Relaxed structures from a DFT study of an O vacancy holding one H in amorphous Ga-Zn oxide (Ga:Zn = 1:1)

They can include metastable forms and reference structures, such as a clean host or a free molecule. Learned potentials proposed many of the starting structures, and made any amorphous part.

A periodic cell (Ga36HO89Zn36, charge +1), relaxed in r2SCAN:
162
Lattice="12.6926 0 0 0 12.6926 0 0 0 12.6926" pbc="T T T"
Zn 10.753 2.81 0.02
O 10.99 7.878 0.124
O 4.195 9.347 0.066
O 5.611 2.992 0.27
O 11.627 4.731 0.32
O 7.601 12.673 0.332
O 2.018 3.485 0.415
Ga 7.385 6.704 0.385
O 4.288 12.586 0.462
O 8.768 2.964 0.648
Ga 1.197 1.888 0.787
Ga 2.443 9.265 0.808
Zn 7.23 10.752 0.845
O 8.934 5.892 0.986
O 9.22 10.42 1.147
O 12.164 2.294 1.349
Ga 8.223 1.333 1.38
O 2.172 11.027 1.422
O 11.866 11.843 1.407
Ga 5.077 8.734 1.533
O 4.039 5.364 1.607
O 6.062 7.204 1.556
O 0.568 8.971 1.629
Ga 3.314 12.396 1.986
Ga 5.8 2.985 2.146
Zn 2.843 4.018 2.133
Ga 10.127 11.671 2.115
O 2.078 1.088 2.216
Zn 12.141 4.23 2.234
O 3.355 8.33 2.237
Ga 0.509 10.79 2.151
O 9.674 0.728 2.312
O 6.031 10.12 2.253
O 6.71 4.543 2.421
Zn 8.724 4.461 2.367
O 6.827 1.558 2.569
Ga 5.418 5.869 2.686
Ga 12.522 7.906 2.921
Zn 11.114 1.834 2.984
O 4.274 2.982 3.197
O 10.447 3.655 3.16
O 1.256 3.87 3.21
O 12.382 6.017 3.161
O 10.788 8.219 3.327
O 4.175 12.149 3.627
Zn 6.03 0.264 3.796
Zn 1.588 2.013 3.868
Ga 2.766 7.944 3.924
O 0.603 10.951 3.945
Zn 10.433 6.484 4.004
O 7.878 8.675 4.019
Ga 6.71 10.042 4
O 10.31 11.371 3.966
O 7.553 11.724 3.969
O 8.802 5.503 4.098
Ga 1.154 5.421 4.289
O 5.545 6.724 4.263
Zn 9.673 9.318 4.309
O 12.47 1.389 4.385
O 2.863 6.151 4.373
O 0.94 7.975 4.365
Zn 7.452 6.864 4.614
Zn 12.029 12.106 4.659
Ga 4.399 2.763 5.02
Zn 9.991 4.143 5.024
O 3.052 9.367 5.026
Ga 3.859 11.007 5.099
Ga 8.899 11.8 5.213
O 5.707 1.499 5.314
Zn 1.119 9.708 5.369
O 5.621 10.491 5.464
O 2.678 2.191 5.561
Zn 4.368 6.23 5.699
O 0.697 4.634 5.858
O 10.634 5.943 5.979
O 9.254 10.155 6.004
O 4.627 4.289 6.051
Ga 12.147 1.768 6.202
O 10.638 2.775 6.181
O 2.726 11.65 6.446
O 7.691 6.774 6.535
O 11.807 12.624 6.516
O 8.485 0.279 6.564
Zn 2.425 0.83 6.941
Ga 6.596 1.432 6.904
Zn 1.919 3.635 6.894
O 12.615 9.683 6.882
Zn 12.261 5.724 6.952
Ga 9.32 6.409 7.176
Zn 9.498 1.814 7.329
O 4.662 7.237 7.323
O 7.815 2.759 7.354
Zn 6.069 10.667 7.355
O 0.679 2.116 7.558
Ga 9.348 9.616 7.736
Ga 12.178 11.305 7.733
Ga 4.751 4.067 7.87
Zn 6.478 7.029 7.929
O 0.79 6.808 7.985
O 6.203 12.627 7.965
O 5.291 2.326 8.08
O 9.847 7.9 8.174
Ga 0.558 8.567 8.227
O 3.013 4.093 8.424
O 4.558 10.21 8.41
O 7.703 10.192 8.433
Ga 2.846 11.1 8.374
Zn 8.206 12.105 8.385
O 9.027 5.061 8.491
Ga 3.953 8.449 8.509
O 2.262 9.222 8.528
O 10.507 10.918 8.479
O 11.847 4.76 8.644
O 3.205 0.303 8.656
H 10.233 1.383 8.738
Ga 7.6 3.874 8.793
O 6.088 4.964 8.791
O 0.905 11.507 8.904
Ga 4.907 0.849 9.111
Zn 12.537 2.931 9.172
Zn 0.653 5.721 9.556
Ga 10.362 4.679 9.723
O 7.126 7.554 9.697
O 12.545 8.982 9.903
Zn 9.092 7.498 9.987
O 8.524 0.121 10.117
O 4.242 7.659 10.138
Zn 10.964 10.239 10.231
Ga 2.892 3.707 10.282
Ga 9.603 1.631 10.382
O 8.165 3.031 10.361
O 1.061 3.858 10.37
Zn 5.6 6.281 10.377
Zn 7.216 9.352 10.442
O 10.895 3.071 10.481
Zn 2.272 0.463 10.623
Ga 1.144 10.361 10.583
O 5.645 0.594 10.741
O 3.457 2.03 10.704
O 2.805 11.264 10.652
O 9.412 9.336 10.816
O 10.045 6.059 10.875
O 3.754 5.151 11.032
Zn 2.723 7.156 11.087
Ga 7.163 12.441 11.269
O 0.949 6.403 11.363
O 12.257 11.042 11.417
O 6.481 10.728 11.557
Zn 12.615 8.058 11.776
O 1.686 8.928 11.828
Zn 4.414 11.041 11.835
O 10.511 0.941 11.925
O 6.56 5.47 11.942
O 0.893 0.803 12.013
Zn 7.411 3.666 12.084
Zn 4.653 1.504 12.195
Zn 0.758 4.631 12.204
Ga 11.981 12.597 12.309
O 7.799 8.378 12.542
Zn 4.71 4.764 12.624
Ga 10.447 6.096 12.681
Ga 9.514 9.025 12.661

A periodic cell (Ga36HO89Zn36, charge +1), relaxed in HSE06:
162
Lattice="12.6926 0 0 0 12.6926 0 0 0 12.6926" pbc="T T T"
Zn 10.748 2.804 0.022
O 10.988 7.871 0.116
O 4.191 9.355 0.075
O 5.613 2.989 0.276
O 11.628 4.737 0.32
O 7.6 12.675 0.332
O 2.003 3.484 0.426
Ga 7.385 6.704 0.385
O 4.27 12.593 0.464
O 8.765 2.953 0.639
Ga 1.189 1.888 0.794
Ga 2.441 9.276 0.815
Zn 7.238 10.746 0.841
O 8.932 5.89 0.975
O 9.228 10.417 1.145
Ga 8.219 1.332 1.379
O 12.159 2.297 1.352
O 2.17 11.025 1.446
O 11.862 11.833 1.395
O 6.055 7.204 1.547
Ga 5.072 8.732 1.532
O 4.048 5.354 1.61
O 0.565 8.974 1.636
Ga 3.307 12.402 1.99
Ga 5.805 2.989 2.147
Zn 2.848 4.008 2.132
Ga 10.127 11.675 2.106
O 2.078 1.095 2.219
Zn 12.142 4.238 2.234
O 3.352 8.327 2.229
Ga 0.501 10.788 2.152
O 9.674 0.728 2.299
O 6.037 10.106 2.251
O 6.712 4.543 2.421
Zn 8.726 4.481 2.376
O 6.829 1.563 2.566
Ga 5.423 5.867 2.679
Ga 12.52 7.908 2.922
Zn 11.105 1.843 2.982
O 4.286 2.984 3.201
O 10.449 3.663 3.162
O 1.261 3.876 3.215
O 12.394 6.023 3.165
O 10.797 8.217 3.348
O 4.176 12.148 3.623
Zn 6.03 0.277 3.801
Zn 1.575 2.017 3.873
Ga 2.761 7.951 3.913
O 0.572 10.946 3.941
Zn 10.454 6.483 4.027
O 7.869 8.684 4.034
Ga 6.7 10.043 4
O 10.289 11.383 3.957
O 7.538 11.722 3.986
O 8.814 5.512 4.103
Ga 1.164 5.426 4.286
O 5.553 6.704 4.258
Zn 9.661 9.331 4.29
O 12.46 1.385 4.389
O 2.862 6.168 4.372
O 0.942 7.977 4.356
Zn 7.454 6.866 4.621
Zn 12.008 12.107 4.659
Ga 4.398 2.767 5.02
Zn 9.99 4.139 5.027
O 3.045 9.379 4.999
Ga 3.858 11.007 5.093
Ga 8.887 11.795 5.217
O 5.707 1.511 5.32
Zn 1.112 9.705 5.355
O 5.612 10.482 5.461
O 2.683 2.185 5.562
Zn 4.372 6.228 5.696
O 0.722 4.658 5.862
O 10.635 5.934 5.993
O 9.27 10.162 6.002
O 4.617 4.284 6.059
Ga 12.144 1.757 6.206
O 10.642 2.764 6.177
O 2.742 11.648 6.449
O 7.7 6.768 6.539
O 11.819 12.617 6.521
O 8.482 0.276 6.564
Zn 2.432 0.821 6.942
Ga 6.59 1.438 6.907
Zn 1.923 3.626 6.89
O 12.63 9.681 6.887
Zn 12.271 5.721 6.958
Ga 9.323 6.407 7.18
Zn 9.486 1.815 7.312
O 4.667 7.249 7.318
O 7.806 2.761 7.353
Zn 6.058 10.671 7.354
O 0.673 2.119 7.552
Ga 9.352 9.62 7.728
Ga 12.185 11.297 7.731
Ga 4.752 4.058 7.872
Zn 6.481 7.026 7.924
O 0.781 6.818 7.998
O 6.202 12.631 7.959
O 5.295 2.322 8.09
O 9.837 7.903 8.169
Ga 0.571 8.573 8.232
O 3.02 4.079 8.425
O 4.556 10.207 8.414
O 7.71 10.196 8.42
Ga 2.848 11.097 8.374
Zn 8.195 12.108 8.389
O 9.026 5.059 8.491
Ga 3.957 8.448 8.511
O 2.272 9.22 8.526
O 10.521 10.904 8.474
O 3.214 0.296 8.657
H 10.23 1.379 8.738
O 11.842 4.764 8.652
Ga 7.6 3.875 8.79
O 6.087 4.956 8.786
O 0.911 11.496 8.897
Ga 4.91 0.841 9.109
Zn 12.53 2.938 9.173
Zn 0.647 5.721 9.56
Ga 10.357 4.679 9.722
O 7.126 7.556 9.694
O 12.559 8.986 9.907
Zn 9.092 7.497 9.984
O 8.511 0.131 10.119
O 4.239 7.647 10.129
Zn 10.969 10.234 10.226
Ga 2.892 3.705 10.28
Ga 9.596 1.633 10.38
O 8.158 3.031 10.354
O 1.064 3.858 10.365
Zn 5.604 6.277 10.373
Zn 7.231 9.358 10.434
O 10.881 3.073 10.473
Zn 2.276 0.46 10.635
Ga 1.144 10.363 10.584
O 5.637 0.578 10.739
O 3.451 2.031 10.71
O 2.799 11.263 10.654
O 9.419 9.332 10.821
O 10.041 6.053 10.874
O 3.752 5.141 11.036
Zn 2.729 7.166 11.101
Ga 7.159 12.442 11.274
O 0.956 6.407 11.36
O 12.259 11.05 11.406
O 6.491 10.728 11.557
Zn 12.623 8.056 11.775
O 1.688 8.935 11.84
Zn 4.413 11.046 11.842
O 10.521 0.942 11.907
O 6.56 5.474 11.945
O 0.89 0.802 12.026
Zn 7.411 3.667 12.082
Zn 4.656 1.505 12.191
Zn 0.758 4.633 12.198
Ga 11.982 12.597 12.303
O 7.812 8.369 12.544
Zn 4.716 4.762 12.623
Ga 10.446 6.093 12.676
Ga 9.518 9.02 12.662

A periodic cell (Ga36HO89Zn36, net moment 1 μB), relaxed in r2SCAN:
162
Lattice="12.6926 0 0 0 12.6926 0 0 0 12.6926" pbc="T T T"
O 4.265 9.371 0.05
Zn 10.667 2.698 0.057
O 10.977 7.85 0.1
O 5.603 3.056 0.212
O 7.622 12.67 0.301
O 1.999 3.453 0.399
O 11.599 4.739 0.358
Ga 7.353 6.791 0.356
O 4.267 12.604 0.383
O 8.698 2.963 0.629
Ga 2.497 9.222 0.743
Zn 7.275 10.714 0.747
Ga 1.182 1.865 0.795
O 8.877 5.888 0.874
O 9.278 10.448 1.086
O 12.144 2.284 1.341
Ga 8.179 1.334 1.371
O 2.204 10.978 1.389
Ga 5.112 8.785 1.547
O 11.949 11.775 1.485
O 4.009 5.397 1.553
O 6.084 7.25 1.592
O 0.602 8.913 1.615
Ga 3.316 12.388 1.928
Ga 5.765 3.018 2.09
Zn 2.801 4.062 2.105
Ga 10.158 11.701 2.065
O 2.064 1.057 2.217
Zn 12.1 4.237 2.228
O 3.388 8.34 2.212
O 6.063 10.192 2.218
Ga 0.583 10.704 2.198
O 9.664 0.748 2.27
Zn 8.689 4.493 2.307
O 6.678 4.562 2.399
O 6.756 1.565 2.518
Ga 5.384 5.884 2.643
Ga 12.514 7.895 2.921
Zn 11.086 1.849 2.988
O 4.24 3.022 3.146
O 10.388 3.661 3.131
O 1.222 3.879 3.197
O 12.339 6.02 3.174
O 10.797 8.264 3.352
O 4.163 12.142 3.58
Zn 5.994 0.301 3.793
Zn 1.548 2.01 3.849
Ga 2.768 7.936 3.883
O 10.306 11.416 3.926
O 8.764 5.564 4.021
Zn 10.417 6.513 3.99
O 7.893 8.764 3.968
Ga 6.728 10.133 3.975
O 0.668 10.912 3.981
O 7.556 11.812 3.952
O 5.516 6.741 4.221
Ga 1.106 5.427 4.302
O 2.831 6.135 4.321
Zn 9.682 9.397 4.309
O 12.433 1.359 4.357
O 0.951 7.967 4.352
Zn 7.428 6.947 4.519
Zn 12.05 12.068 4.615
Ga 4.339 2.791 4.972
Zn 9.912 4.16 4.984
O 3.083 9.345 5
Ga 3.847 11.009 5.062
Ga 8.91 11.913 5.186
O 5.655 1.547 5.289
Zn 1.156 9.669 5.413
O 5.626 10.565 5.443
O 2.652 2.169 5.514
Zn 4.337 6.244 5.646
O 0.641 4.617 5.851
O 10.588 5.926 5.933
O 4.521 4.313 6.017
O 9.267 10.275 5.994
O 10.609 2.774 6.124
Ga 12.078 1.705 6.183
O 7.698 7.009 6.435
O 2.694 11.628 6.412
O 8.462 0.423 6.505
O 11.825 12.548 6.481
Zn 2.346 0.808 6.927
Ga 6.558 1.55 6.874
Zn 1.852 3.582 6.859
O 12.614 9.614 6.889
Zn 12.056 5.388 7.047
Ga 9.309 6.562 7.084
O 7.731 2.959 7.207
O 4.628 7.31 7.218
Zn 9.424 1.999 7.391
Zn 6.047 10.778 7.351
O 0.689 2.032 7.464
Ga 9.366 9.743 7.728
Ga 12.227 11.262 7.725
Ga 4.627 4.14 7.844
Zn 6.451 7.143 7.816
O 6.19 0.044 7.952
O 5.275 2.438 8.084
O 0.476 6.632 8.074
O 9.868 8.021 8.107
Ga 0.491 8.415 8.205
O 4.53 10.189 8.349
Ga 2.845 11.086 8.332
Zn 8.193 12.295 8.326
O 2.902 4.062 8.408
O 8.949 5.288 8.386
O 7.725 10.354 8.408
Ga 3.913 8.429 8.472
O 2.204 9.131 8.492
O 10.582 10.94 8.532
O 3.232 0.285 8.62
Ga 7.479 4.14 8.597
O 5.939 5.166 8.647
O 11.557 4.392 8.709
O 0.959 11.456 8.891
Ga 4.874 0.974 9.134
Zn 12.408 2.641 9.218
H 11.695 0.973 9.444
Zn 0.235 5.52 9.631
O 7.152 7.654 9.604
Ga 9.954 4.418 9.814
Zn 9.133 7.433 9.879
O 12.567 8.898 9.895
O 8.677 0.226 10.067
O 4.173 7.592 10.078
Ga 2.759 3.63 10.25
O 8.141 3.657 10.231
Zn 11.038 10.164 10.243
Ga 10.266 1.169 10.322
Zn 5.681 6.427 10.325
Zn 7.322 9.47 10.312
O 0.923 3.662 10.37
Ga 1.234 10.209 10.524
Zn 2.304 0.377 10.614
O 3.481 1.98 10.626
O 2.862 11.181 10.611
O 5.81 0.793 10.691
O 10.67 2.958 10.772
O 10.093 6.011 10.792
O 9.433 9.295 10.776
O 3.579 5.077 11.023
Zn 2.653 6.926 10.974
Ga 7.275 12.545 11.213
O 0.832 6.292 11.31
O 6.533 10.826 11.431
O 12.39 10.873 11.457
Zn 12.629 7.997 11.781
O 1.749 8.781 11.796
Zn 4.487 11.033 11.787
O 6.46 5.599 11.924
Zn 7.417 3.771 12.016
O 10.647 0.64 12.06
O 1.002 0.703 12.062
Zn 4.701 1.528 12.157
Zn 0.675 4.536 12.196
Ga 12.166 12.405 12.389
Zn 4.66 4.804 12.55
Ga 10.429 6.066 12.604
O 7.77 8.496 12.594
Ga 9.534 9.023 12.629

A periodic cell (Ga36HO89Zn36, net moment 1 μB), relaxed in HSE06:
162
Lattice="12.6926 0 0 0 12.6926 0 0 0 12.6926" pbc="T T T"
Zn 10.663 2.689 0.048
O 10.973 7.847 0.094
O 4.262 9.381 0.06
O 5.603 3.052 0.217
O 7.619 12.673 0.299
O 1.983 3.45 0.412
O 11.603 4.749 0.359
Ga 7.354 6.788 0.362
O 4.253 12.611 0.388
O 8.697 2.954 0.622
Ga 2.498 9.232 0.748
Zn 7.28 10.712 0.745
Ga 1.173 1.864 0.803
O 8.877 5.884 0.866
O 9.283 10.446 1.085
O 12.138 2.286 1.341
Ga 8.176 1.334 1.368
O 2.202 10.976 1.411
Ga 5.108 8.781 1.546
O 11.943 11.766 1.472
O 4.017 5.385 1.559
O 6.077 7.248 1.585
O 0.596 8.914 1.623
Ga 3.309 12.393 1.932
Ga 5.77 3.021 2.089
Zn 2.806 4.049 2.106
Ga 10.158 11.705 2.056
O 2.064 1.063 2.219
Zn 12.099 4.243 2.227
O 3.384 8.336 2.204
O 6.067 10.177 2.218
Ga 0.573 10.702 2.194
O 9.661 0.746 2.26
Zn 8.693 4.506 2.316
O 6.681 4.561 2.396
O 6.759 1.57 2.513
Ga 5.389 5.88 2.639
Ga 12.509 7.896 2.923
Zn 11.078 1.854 2.984
O 10.392 3.666 3.136
O 4.253 3.023 3.151
O 1.225 3.884 3.204
O 12.35 6.024 3.179
O 10.803 8.258 3.375
O 4.163 12.141 3.577
Zn 5.992 0.314 3.795
Zn 1.538 2.013 3.855
Ga 2.76 7.943 3.872
O 10.286 11.427 3.918
O 8.775 5.566 4.027
Zn 10.435 6.505 4.011
O 7.881 8.771 3.982
Ga 6.717 10.133 3.976
O 0.634 10.905 3.973
O 7.538 11.81 3.971
O 5.523 6.718 4.219
Ga 1.115 5.431 4.3
O 2.828 6.152 4.322
O 0.951 7.97 4.343
Zn 9.669 9.408 4.29
O 12.425 1.356 4.359
Zn 7.43 6.945 4.526
Zn 12.03 12.069 4.614
Ga 4.34 2.794 4.973
Zn 9.91 4.151 4.991
O 3.074 9.357 4.973
Ga 3.844 11.01 5.057
Ga 8.897 11.909 5.19
O 5.659 1.56 5.293
Zn 1.146 9.667 5.397
O 5.614 10.555 5.44
O 2.659 2.164 5.514
Zn 4.338 6.242 5.644
O 0.666 4.645 5.86
O 10.587 5.915 5.946
O 4.511 4.308 6.025
O 9.28 10.282 5.991
O 10.61 2.755 6.121
Ga 12.077 1.693 6.185
O 7.707 6.999 6.438
O 2.708 11.627 6.413
O 8.461 0.421 6.504
O 11.844 12.541 6.484
Zn 2.346 0.802 6.93
Ga 6.56 1.555 6.874
Zn 1.859 3.576 6.854
O 12.627 9.611 6.895
Zn 12.072 5.404 7.049
Ga 9.311 6.556 7.09
O 7.727 2.961 7.208
O 4.63 7.316 7.218
Zn 6.035 10.781 7.349
Zn 9.421 2 7.394
O 0.686 2.034 7.455
Ga 9.37 9.743 7.718
Ga 12.234 11.255 7.724
Ga 4.632 4.131 7.846
Zn 6.453 7.135 7.809
O 6.189 0.048 7.942
O 5.283 2.434 8.092
O 0.479 6.646 8.085
O 9.858 8.021 8.102
Ga 0.506 8.424 8.211
Ga 2.848 11.083 8.333
Zn 8.184 12.293 8.327
O 2.913 4.05 8.41
O 8.948 5.284 8.386
O 4.528 10.185 8.355
O 7.73 10.354 8.394
Ga 3.917 8.428 8.474
O 2.215 9.13 8.487
O 10.591 10.927 8.523
O 3.24 0.279 8.619
Ga 7.483 4.138 8.597
O 5.942 5.157 8.644
O 11.554 4.406 8.713
O 0.965 11.446 8.885
Ga 4.878 0.966 9.125
Zn 12.401 2.656 9.216
H 11.695 0.963 9.441
Zn 0.235 5.527 9.633
O 7.153 7.658 9.599
Ga 9.951 4.421 9.814
Zn 9.135 7.435 9.878
O 12.58 8.904 9.897
O 8.666 0.23 10.068
O 4.173 7.582 10.072
Ga 2.759 3.629 10.247
O 8.14 3.665 10.229
Zn 11.042 10.158 10.235
Ga 10.255 1.174 10.311
Zn 5.695 6.434 10.321
Zn 7.337 9.479 10.299
O 0.927 3.67 10.366
Ga 1.234 10.216 10.529
Zn 2.306 0.378 10.624
O 3.473 1.982 10.627
O 2.856 11.185 10.613
O 5.795 0.767 10.687
O 10.665 2.958 10.762
O 10.083 6.008 10.797
O 9.438 9.293 10.781
O 3.568 5.069 11.035
Zn 2.66 6.921 10.982
Ga 7.271 12.543 11.215
O 0.834 6.298 11.31
O 6.544 10.824 11.432
O 12.389 10.882 11.447
Zn 12.638 8 11.785
O 1.75 8.795 11.808
Zn 4.486 11.039 11.794
O 6.459 5.605 11.927
O 10.65 0.642 12.043
Zn 7.421 3.777 12.017
O 0.997 0.703 12.074
Zn 4.701 1.528 12.149
Zn 0.679 4.541 12.192
Ga 12.162 12.408 12.381
Zn 4.666 4.803 12.551
Ga 10.428 6.066 12.603
O 7.783 8.483 12.601
Ga 9.535 9.019 12.63

A periodic cell (Ga36HO89Zn36, charge -1), relaxed in r2SCAN:
162
Lattice="12.6926 0 0 0 12.6926 0 0 0 12.6926" pbc="T T T"
O 10.973 7.884 0.133
O 4.251 9.471 0.056
O 5.597 2.986 0.18
O 7.531 12.671 0.337
O 11.675 4.803 0.403
Ga 7.372 6.73 0.36
O 2.02 3.436 0.452
O 4.26 12.644 0.48
O 8.73 2.935 0.625
Ga 1.177 1.853 0.846
Ga 2.503 9.277 0.759
Zn 7.225 10.724 0.781
O 8.914 5.871 0.908
O 9.218 10.423 1.109
O 12.113 2.276 1.326
Ga 8.171 1.321 1.365
O 11.882 11.763 1.449
O 6.061 7.236 1.543
Ga 5.111 8.787 1.505
O 2.193 10.986 1.481
O 4.018 5.362 1.562
O 0.575 8.903 1.605
Ga 3.293 12.417 1.994
Ga 5.789 2.997 2.054
Ga 10.119 11.658 2.091
O 9.669 0.719 2.223
Zn 2.821 4.03 2.159
Zn 12.091 4.222 2.249
O 3.389 8.307 2.17
Ga 0.523 10.705 2.168
O 2.046 1.077 2.298
Zn 8.718 4.473 2.336
O 6.7 4.561 2.328
O 6.054 10.16 2.255
O 6.806 1.589 2.567
Ga 5.402 5.874 2.629
Ga 12.503 7.889 2.928
Zn 11.073 1.822 2.972
O 4.3 3.013 3.147
O 10.39 3.631 3.179
O 1.216 3.896 3.223
O 12.322 6.011 3.188
O 10.793 8.221 3.408
O 4.184 12.156 3.624
Zn 6.02 0.305 3.816
Zn 1.542 2.045 3.913
Ga 2.795 7.907 3.853
O 10.268 11.396 3.949
Zn 10.443 6.448 4.04
O 7.894 8.731 3.986
Ga 6.73 10.099 4.002
O 0.563 10.819 3.962
O 7.55 11.787 4.011
O 8.77 5.514 4.069
O 5.547 6.723 4.209
O 12.415 1.337 4.334
Ga 1.116 5.47 4.312
O 2.88 6.112 4.313
O 0.979 7.9 4.339
Zn 9.681 9.37 4.338
Zn 7.452 6.913 4.551
Zn 12.033 12.054 4.604
O 3.08 9.33 4.949
Ga 4.44 2.778 4.969
Zn 9.885 4.08 5.054
Ga 3.853 10.987 5.066
O 5.765 1.554 5.327
Ga 8.904 11.884 5.255
Zn 1.162 9.637 5.408
O 2.749 2.191 5.477
O 5.615 10.501 5.462
Zn 4.378 6.222 5.65
O 0.699 4.673 5.874
O 4.674 4.299 6.006
O 10.607 5.858 5.975
O 9.242 10.226 6.022
Ga 12.051 1.682 6.167
O 10.542 2.68 6.185
O 2.648 11.582 6.366
O 7.72 6.954 6.468
O 11.74 12.522 6.455
O 8.486 0.362 6.606
Zn 2.3 0.775 6.823
Zn 1.881 3.555 6.838
Ga 6.683 1.496 6.916
O 12.569 9.585 6.85
Zn 12.098 5.358 7.093
Ga 9.335 6.512 7.12
O 4.667 7.289 7.226
O 0.758 1.994 7.279
O 7.888 2.848 7.34
Zn 6.035 10.737 7.361
Zn 9.612 1.86 7.673
Ga 12.164 11.233 7.682
Ga 4.712 4.081 7.826
Ga 9.329 9.686 7.755
Zn 6.479 7.093 7.862
O 6.163 12.683 7.94
O 0.468 6.667 8.098
O 9.868 7.98 8.139
O 5.383 2.405 8.154
Ga 0.485 8.45 8.209
Ga 2.81 11.09 8.329
O 2.975 4.076 8.356
O 8.996 5.258 8.445
Ga 3.919 8.432 8.443
O 2.214 9.121 8.387
O 4.507 10.2 8.358
O 7.683 10.265 8.438
Zn 8.148 12.197 8.404
O 3.19 0.3 8.514
O 10.535 10.911 8.527
Ga 7.55 4.071 8.659
O 6.008 5.109 8.665
O 11.653 4.387 8.753
O 0.904 11.404 8.827
Ga 4.827 0.904 9.085
Zn 12.513 2.678 9.48
H 0.437 1.192 9.742
Zn 0.294 5.625 9.684
O 7.141 7.589 9.653
Ga 10.059 4.442 9.845
Zn 9.122 7.414 9.918
O 12.582 8.925 9.907
O 8.437 0.243 10.123
Ga 10.05 1.283 10.099
O 4.186 7.635 10.073
Ga 2.835 3.72 10.208
Zn 11.018 10.163 10.241
O 8.246 3.586 10.282
Zn 5.613 6.341 10.332
Zn 1.971 0.569 10.354
O 1.034 3.909 10.427
Zn 7.272 9.389 10.397
Ga 1.192 10.3 10.542
O 3.402 2.022 10.577
O 2.775 11.315 10.551
O 5.511 0.486 10.727
O 10.808 2.991 10.779
O 10.134 6.029 10.832
O 9.423 9.289 10.782
O 3.716 5.14 10.988
Zn 2.671 7.029 10.992
Ga 7.116 12.483 11.265
O 0.893 6.402 11.403
O 6.504 10.737 11.523
O 12.337 10.892 11.463
O 10.622 0.654 11.814
O 1.753 8.898 11.807
Zn 4.382 11.165 11.759
O 6.492 5.539 11.927
Zn 12.648 8.084 11.855
Zn 7.448 3.748 12.032
Zn 4.52 1.529 12.123
O 1.035 0.616 12.209
Zn 0.76 4.622 12.275
Ga 12.108 12.458 12.345
Zn 4.684 4.762 12.573
Ga 10.471 6.084 12.647
O 7.778 8.419 12.558
Ga 9.51 9.02 12.631
Zn 10.675 2.608 12.691
